Relaxed structures: I4/mcm CuAl2(101) on Fm-3m TiN(100)

3 cells of CuAl2(101) on 8 of TiN(100), with [010] along [011]; the film is strained by +4.0% and −0.1% in the plane and −2.1% along its normal. The learned potential PET-MAD placed the film on the substrate, for up to three pairs of terminations. DFT then relaxed up to 6 Å on each side of the interface, with the rest of the substrate held and the rest of the film rigid, and the same atoms of each slab alone.

The interface (42 Al, 21 Cu, 48 N and 48 Ti atoms), relaxed in r2SCAN+rVV10:
159
Lattice="-5.9858 0 0 -2.9929 -11.9716 0 0 0 38.4" pbc="T T F"
N -5.984 -8.979 7.157
N -2.991 -8.979 7.157
N -5.984 -5.986 7.157
N -2.991 -5.986 7.157
N -5.984 -2.993 7.157
N -2.991 -2.993 7.157
N -5.984 0 7.157
N -2.991 0 7.157
Ti -7.482 -10.478 7.339
Ti -4.489 -10.478 7.339
Ti -7.482 -7.485 7.339
Ti -4.489 -7.485 7.339
Ti -4.489 -4.492 7.339
Ti -1.496 -4.492 7.339
Ti -4.489 -1.499 7.339
Ti -1.496 -1.499 7.339
N -7.482 -10.477 9.32
N -4.49 -10.477 9.32
Ti -5.988 -8.981 9.34
Ti -2.995 -8.981 9.34
N -7.482 -7.484 9.32
N -4.49 -7.484 9.32
Ti -5.988 -5.988 9.34
Ti -2.995 -5.988 9.34
N -4.49 -4.491 9.32
N -1.497 -4.491 9.32
Ti -5.988 -2.995 9.34
Ti -2.995 -2.995 9.34
N -4.49 -1.498 9.32
N -1.497 -1.498 9.32
Ti -2.995 -0.002 9.34
Ti -0.002 -0.002 9.34
Ti -7.485 -10.475 11.42
Ti -4.492 -10.475 11.42
N -5.986 -8.98 11.45
N -2.993 -8.98 11.45
Ti -7.485 -7.482 11.42
Ti -4.492 -7.482 11.42
N -5.986 -5.987 11.45
N -2.993 -5.987 11.45
Ti -4.492 -4.49 11.42
Ti -1.499 -4.49 11.42
N -5.986 -2.994 11.45
N -2.993 -2.994 11.45
Ti -4.492 -1.497 11.42
Ti -1.499 -1.497 11.42
N -2.993 -0.001 11.45
N -0.001 -0.001 11.45
N -7.483 -10.476 13.534
N -4.491 -10.475 13.525
N -7.483 -7.482 13.53
N -4.489 -7.481 13.516
N -4.491 -4.487 13.541
N -1.498 -4.489 13.539
N -4.492 -1.498 13.54
N -1.498 -1.5 13.534
Ti -5.986 -8.977 13.561
Ti -2.993 -8.98 13.556
Ti -5.99 -5.982 13.561
Ti -2.99 -5.985 13.564
Ti -5.99 -2.997 13.572
Ti -2.995 -2.996 13.568
Ti -2.992 0 13.569
Ti -0.003 -0.001 13.564
N -5.989 -11.969 15.644
Ti -4.478 -10.468 15.625
Ti -7.483 -7.488 15.639
Ti -4.482 -7.483 15.615
N -2.993 -11.969 15.663
Ti -7.483 -10.466 15.661
N -5.985 -8.978 15.666
N -2.988 -8.975 15.672
N -5.989 -5.989 15.66
N -2.992 -5.983 15.658
Ti -4.502 -4.492 15.688
Ti -1.495 -4.483 15.674
N -5.993 -2.994 15.679
N -2.999 -2.996 15.67
Ti -4.5 -1.5 15.676
Ti -1.499 -1.497 15.669
Ti -5.977 -11.933 17.665
Ti -2.995 -11.923 17.687
N -4.473 -10.463 17.731
Ti -3.027 -8.951 17.744
Ti -5.923 -8.934 17.679
Ti -5.965 -6.058 17.695
Ti -3.01 -6.055 17.679
Ti -3.015 -2.982 17.706
N -7.47 -7.49 17.773
N -4.487 -7.482 17.755
N -4.505 -4.513 17.795
N -1.5 -4.502 17.799
Ti -5.991 -2.981 17.753
N -4.502 -1.474 17.81
N -1.508 -1.498 17.776
N -7.48 -10.439 17.852
Al -4.422 -4.489 19.725
Al -1.618 -1.277 19.692
Cu -4.567 -10.709 19.783
Al -7.126 -10.359 19.791
Cu -7.549 -7.319 19.775
Al -1.552 -4.779 19.77
Al -4.461 -1.378 19.834
Al -3.636 -8.567 20.634
Cu -6.207 -3.018 20.664
Al -5.588 -6.772 21.357
Al -2.628 -2.956 21.577
Al -8.562 -11.098 21.708
Cu -7.364 -8.68 21.809
Al -2.591 -6.302 21.974
Cu -1.383 -0.692 21.986
Al -5.341 -10.233 22.145
Cu -4.532 -4.495 22.058
Al -5.218 -2.073 22.591
Al -6.662 -4.738 23.271
Al -3.435 -8.645 23.414
Al -3.339 -0.516 23.455
Cu -7.404 -10.185 23.747
Cu -4.494 -6.236 23.714
Cu -1.472 -2.275 23.789
Al -6.48 -7.816 24.027
Al -3.488 -11.8 24.177
Al -3.507 -3.86 24.189
Al -5.386 -10.222 25.242
Al -2.393 -6.232 25.242
Al -5.386 -2.241 25.242
Cu -7.421 -11.804 25.598
Cu -4.428 -7.814 25.598
Cu -1.435 -3.823 25.598
Al -2.396 -9.397 25.956
Al -5.389 -5.407 25.956
Al -2.396 -1.416 25.956
Al -3.482 -11.798 27.072
Al -6.475 -7.807 27.072
Al -3.482 -3.817 27.072
Cu -4.459 -9.4 27.414
Cu -1.466 -5.409 27.414
Cu -4.459 -1.419 27.414
Al -6.48 -10.978 27.777
Al -3.487 -6.988 27.777
Al -6.48 -2.997 27.777
Al -2.415 -9.366 28.879
Al -5.408 -5.375 28.879
Al -2.415 -1.385 28.879
Cu -4.419 -11.002 29.247
Cu -7.412 -7.011 29.247
Cu -4.419 -3.021 29.247
Al -5.414 -8.663 29.624
Al -2.421 -4.673 29.624
Al -5.414 -0.682 29.624
Al -6.429 -11.048 30.721
Al -3.436 -7.058 30.721
Al -6.429 -3.067 30.721
Cu -7.474 -8.689 31.125
Cu -4.482 -4.699 31.125
Cu -1.489 -0.708 31.125
Al -3.067 -10.579 31.321
Al -6.06 -6.589 31.321
Al -3.067 -2.598 31.321

The strained slab of I4/mcm CuAl2(101) alone (42 Al and 21 Cu atoms), relaxed in r2SCAN+rVV10:
63
Lattice="-5.9858 0 0 -2.9929 -11.9716 0 0 0 25.6" pbc="T T F"
Al -6.033 -9.068 7.009
Al -3.04 -5.077 7.009
Al -6.033 -1.087 7.009
Cu -4.429 -10.965 7.277
Cu -7.422 -6.975 7.277
Cu -4.429 -2.984 7.277
Al -3.385 -8.629 7.665
Al -6.378 -4.638 7.665
Al -3.385 -0.648 7.665
Al -8.352 -11.013 8.753
Al -5.359 -7.023 8.753
Al -2.366 -3.032 8.753
Cu -7.365 -8.645 9.143
Cu -4.372 -4.654 9.143
Cu -1.379 -0.664 9.143
Al -5.378 -10.267 9.466
Al -2.385 -6.277 9.466
Al -5.378 -2.286 9.466
Al -3.448 -8.664 10.609
Al -6.441 -4.673 10.609
Al -3.448 -0.682 10.609
Cu -7.422 -10.246 10.968
Cu -4.429 -6.256 10.968
Cu -1.436 -2.265 10.968
Al -3.449 -11.833 11.332
Al -6.442 -7.843 11.332
Al -3.449 -3.852 11.332
Al -5.35 -10.243 12.441
Al -2.357 -6.252 12.441
Al -5.35 -2.262 12.441
Cu -7.385 -11.824 12.797
Cu -4.392 -7.834 12.797
Cu -1.399 -3.843 12.797
Al -2.36 -9.417 13.155
Al -5.353 -5.427 13.155
Al -2.36 -1.436 13.155
Al -3.446 -11.818 14.271
Al -6.439 -7.827 14.271
Al -3.446 -3.837 14.271
Cu -4.423 -9.42 14.613
Cu -1.43 -5.429 14.613
Cu -4.423 -1.439 14.613
Al -6.444 -10.998 14.976
Al -3.451 -7.008 14.976
Al -6.444 -3.017 14.976
Al -2.379 -9.386 16.078
Al -5.372 -5.395 16.078
Al -2.379 -1.405 16.078
Cu -4.383 -11.022 16.446
Cu -7.375 -7.031 16.446
Cu -4.383 -3.041 16.446
Al -5.378 -8.683 16.823
Al -2.385 -4.693 16.823
Al -5.378 -0.702 16.823
Al -6.393 -11.068 17.92
Al -3.4 -7.078 17.92
Al -6.393 -3.087 17.92
Cu -7.438 -8.709 18.324
Cu -4.445 -4.719 18.324
Cu -1.452 -0.728 18.324
Al -3.031 -10.599 18.52
Al -6.024 -6.609 18.52
Al -3.031 -2.618 18.52
